Relaxed point defects in NdOsCoSi2 (I-4m2)

Each is one defect in a periodic cell, named by the atoms that it adds and removes. Nearby atoms may have rearranged, and its site needn't be the most stable one. Unless it was free, the lattice is the bulk crystal's, which may come from another functional.

One Nd vacancy (Co12Nd11Os12Si24), relaxed in r2SCAN:
59
Lattice="0 0 9.9753 -2.0299 -10.1495 -4.9877 4.0598 -28.4187 0" pbc="T T T"
Si -0.021 -20.298 -3.629
Os 2.032 -36.571 -2.509
Os 2.03 -32.474 -2.489
Os 2.062 -28.421 -2.479
Co -0.003 -22.333 -2.482
Co 0 -18.264 -2.485
Co 0.005 -14.206 -2.505
Si 2.031 -34.53 -1.359
Si 2.053 -30.438 -1.309
Si 2.058 -26.404 -1.31
Si 2.034 -22.329 -1.331
Nd -0.001 -20.295 -0.011
Nd -0.001 -16.24 0
Nd 0.011 -12.19 0
Nd 0.012 -8.107 0
Nd -0.004 -4.059 0.011
Si 2.029 -34.515 1.332
Si 2.04 -30.425 1.309
Si 2.045 -26.417 1.31
Si 2.03 -22.325 1.331
Si 2.03 -14.209 1.338
Si 2.051 -18.27 1.359
Co 2.033 -36.549 2.466
Co 2.025 -32.478 2.485
Co 2.04 -28.422 2.522
Co 2.025 -24.362 2.482
Os -0.009 -22.328 2.484
Co 2.03 -20.304 2.503
Os -0.005 -18.269 2.489
Co 2.033 -16.235 2.505
Os -0.001 -14.2 2.503
Os -0.032 -10.147 2.509
Os 0 -6.095 2.499
Os -0.003 -1.997 2.479
Si -0.001 -4.039 3.629
Si -0.006 -20.3 3.656
Si -0.004 -16.24 3.656
Si -0.028 -12.164 3.678
Si -0.024 -8.13 3.679
Si 0 0 3.671
Nd 2.034 -34.509 4.998
Nd 2.018 -30.461 4.988
Nd 2.019 -26.378 4.988
Nd 2.031 -22.328 4.988
Nd 2.031 -18.273 4.977
Nd 2.03 -14.209 4.988
Si 0 -16.244 6.319
Si -0.015 -12.151 6.298
Si -0.01 -8.143 6.297
Si 0.001 -4.054 6.319
Si 0 0 6.304
Os 2.031 -24.368 7.491
Os 2.035 -20.299 7.476
Os 2.039 -16.24 7.472
Co -0.01 -10.147 7.51
Co 0.005 -6.09 7.473
Co -0.003 -2.02 7.453
Si 2.036 -18.268 8.644
Si 2.03 -14.209 8.638
